Trigonal Hf4Al2CF from first principles

This crystal was modelled from Hf4Al2CN (P-3m1; itself a constructed crystal) by replacing N by F.

r2SCAN: meta-GGA DFT (our DFT code), gave the structure
HSE06: hybrid DFT (our DFT code), at the r2SCAN geometry
PBEsol: plane-wave DFT (our DFT code), relaxed for itself
HISS+SOC: hybrid DFT (our DFT code), at the r2SCAN geometry

Computing times, on virtual CPUs of a shared AMD EPYC server
Method | k-points | One run
r2SCAN (our DFT code) | 14×14×3 | 64 s on 1 CPU
PBEsol (our DFT code) | 14×14×3 | 47 s on 1 CPU
r2SCAN+rVV10 (VASP) | 14×14×3 | not given
MS-PBEl (VASP) | 14×14×3 | not given
HSE06 (our DFT code) | 11×11×3 | 33 s on 8 CPUs
HISS+SOC (our DFT code) | 11×11×3 | 2 min on 16 CPUs
One run is the wall time to compute the 8-atom cell from scratch, at fixed geometry with those k-points, plus any analysis of its bands, orbitals and charges, which differs between methods.

A machine-learned potential finds that this structure, once disturbed, distorts and gains at least 95 meV per atom. The formation energy's elemental references include diamond-cubic C. HSE06 tends to make a metal's bands too wide and its moments too large, so a GGA is often nearer to measurement. HISS+SOC tends to make a metal's bands too wide and its moments too large, so a GGA is often nearer to measurement. HISS is a doubly range-separated hybrid on PBE, with exact exchange only at middle range. The density of states is a broadened average over interpolated bands, and can be 20% or more from the value at the Fermi level itself.

The crystal is trigonal (P-3m1). Its primitive cell in fractional coordinates:
a, b, c = 3.169, 3.169, 15.278 Å; α, β, γ = 90°, 90°, 120°
C 0 0 0
F 0 0 0.5
Al 0.3333 0.6667 0.7612
Al 0.6667 0.3333 0.2388
Hf 0.3333 0.6667 0.084
Hf 0.6667 0.3333 0.916
Hf 0.3333 0.6667 0.3878
Hf 0.6667 0.3333 0.6122

Property | Method and value
Formation energy (eV/atom) | r2SCAN gives −0.833, PBEsol gives −0.769
Volume per atom (Å³) | r2SCAN gives 16.61, PBEsol gives 16.33
Bulk modulus (GPa) | PBEsol gives 122
Density of states at E_F (states/eV per atom) | r2SCAN gives 0.44, HSE06 gives 0.33, PBEsol gives 0.43, HISS+SOC gives 0.31
Shear modulus (GPa) | PBEsol gives 67
Debye temperature from elasticity (K) | PBEsol gives 336

It has no band gap in r2SCAN, and the states at the Fermi level are mainly Hf d. It has none in HSE06 or HISS+SOC either.

At 0 K, PBEsol finds no imaginary vibration at the zone centre, though the machine-learned potential PET-MAD-S 1.6 finds it unstable, with imaginary vibration in a supercell of 32 atoms (down to 177i cm⁻¹).